Relaxed surfaces of PtAg (R-3m)

Miller indices refer to the conventional cell with roughly a = 2.8 Å, c = 14.1 Å. A slab's termination, or an adsorbate's site, needn't be the most stable one. Unless it was free, the lattice is the bulk crystal's, which may come from another functional.

A (0001) slab (3 Ag and 3 Pt atoms), relaxed in r2SCAN with the first 2 atoms held:
6
Lattice="2.7915 0 0 -1.3957 2.4175 0 0 0 26.2672" pbc="T T F"
Ag 0 1.612 11.947
Pt 0 0 14.32
Ag 0 0 7.181
Pt 1.396 0.806 9.571
Ag 1.396 0.806 16.705
Pt 0 1.612 19.056

A (01-12) slab (7 Ag and 7 Pt atoms), relaxed in r2SCAN:
14
Lattice="2.7915 0 0 0 5.013 0 0 0 28.1349" pbc="T T F"
Ag 1.396 2.314 6.956
Pt 0 4.797 7.331
Ag 0 1.721 9.39
Pt 1.396 4.178 9.559
Ag 1.396 0.955 11.748
Pt 0 3.439 11.802
Ag 0 0.175 14.067
Pt 1.396 2.681 14.067
Pt 0 1.923 16.333
Ag 1.396 4.408 16.387
Pt 1.396 1.185 18.576
Ag 0 3.642 18.745
Pt 0 0.566 20.804
Ag 1.396 3.048 21.179

A (02-21) slab (26 Ag and 26 Pt atoms), relaxed in r2SCAN:
52
Lattice="2.7915 0 0 0 19.0558 0 0 0 30.0573" pbc="T T F"
Ag 0 6.728 7.217
Pt 1.396 4.363 8.02
Ag 1.396 11.233 7.992
Pt 0 13.631 8.137
Ag 0 1.913 8.173
Pt 0 9.066 9.048
Ag 0 16.252 9.234
Pt 1.396 18.689 9.171
Ag 1.396 6.742 9.629
Pt 0 4.364 10.336
Pt 1.396 13.918 10.362
Ag 0 11.468 10.583
Ag 1.396 1.971 10.705
Pt 1.396 9.083 11.429
Pt 0 18.613 11.49
Ag 1.396 16.219 11.899
Ag 0 6.672 12.053
Pt 1.396 4.238 12.673
Pt 0 13.791 12.668
Ag 1.396 11.358 13.127
Ag 0 1.811 13.172
Pt 0 8.933 13.818
Pt 1.396 18.419 13.849
Ag 0 16.003 14.43
Ag 1.396 6.492 14.466
Pt 0 4.048 15.029
Pt 1.396 13.576 15.029
Ag 1.396 1.605 15.592
Ag 0 11.149 15.627
Pt 1.396 8.734 16.209
Pt 0 18.22 16.239
Ag 0 6.286 16.885
Ag 1.396 15.794 16.931
Pt 1.396 3.859 17.385
Pt 0 13.362 17.39
Ag 0 1.425 18.004
Ag 1.396 10.934 18.158
Pt 0 8.539 18.567
Pt 1.396 18.07 18.628
Ag 1.396 6.126 19.352
Ag 0 15.685 19.474
Pt 0 3.732 19.721
Pt 1.396 13.235 19.695
Ag 1.396 1.355 20.428
Ag 0 10.901 20.823
Pt 1.396 8.464 20.886
Pt 0 18.086 21.009
Ag 0 6.184 21.885
Pt 0 13.521 21.921
Pt 1.396 3.733 22.037
Ag 1.396 15.919 22.065
Ag 0 1.369 22.84

A (01-15) slab (16 Ag and 16 Pt atoms), relaxed in r2SCAN:
32
Lattice="2.7915 0 0 0 12.4526 0 0 0 29.1446" pbc="T T F"
Ag 0 5.629 7.123
Pt 0 1.344 8.337
Pt 1.396 7.711 8.284
Ag 1.396 3.769 8.734
Ag 0 10.128 8.776
Pt 0 6.068 9.985
Pt 1.396 12.269 10.014
Ag 0 2.347 10.858
Ag 1.396 8.59 10.855
Pt 1.396 4.607 11.812
Pt 0 10.827 11.838
Ag 1.396 0.743 12.716
Ag 0 6.974 12.684
Pt 0 3.059 13.652
Pt 1.396 9.285 13.674
Ag 1.396 5.401 14.559
Ag 0 11.62 14.585
Pt 1.396 1.509 15.493
Pt 0 7.736 15.471
Ag 0 3.825 16.428
Ag 1.396 10.047 16.46
Pt 1.396 6.194 17.306
Pt 0 12.414 17.332
Ag 1.396 2.221 18.286
Ag 0 8.431 18.29
Pt 0 4.751 19.131
Pt 1.396 10.953 19.159
Ag 0 0.799 20.41
Ag 1.396 6.893 20.369
Pt 1.396 3.224 20.808
Pt 0 9.31 20.861
Ag 1.396 11.392 22.021
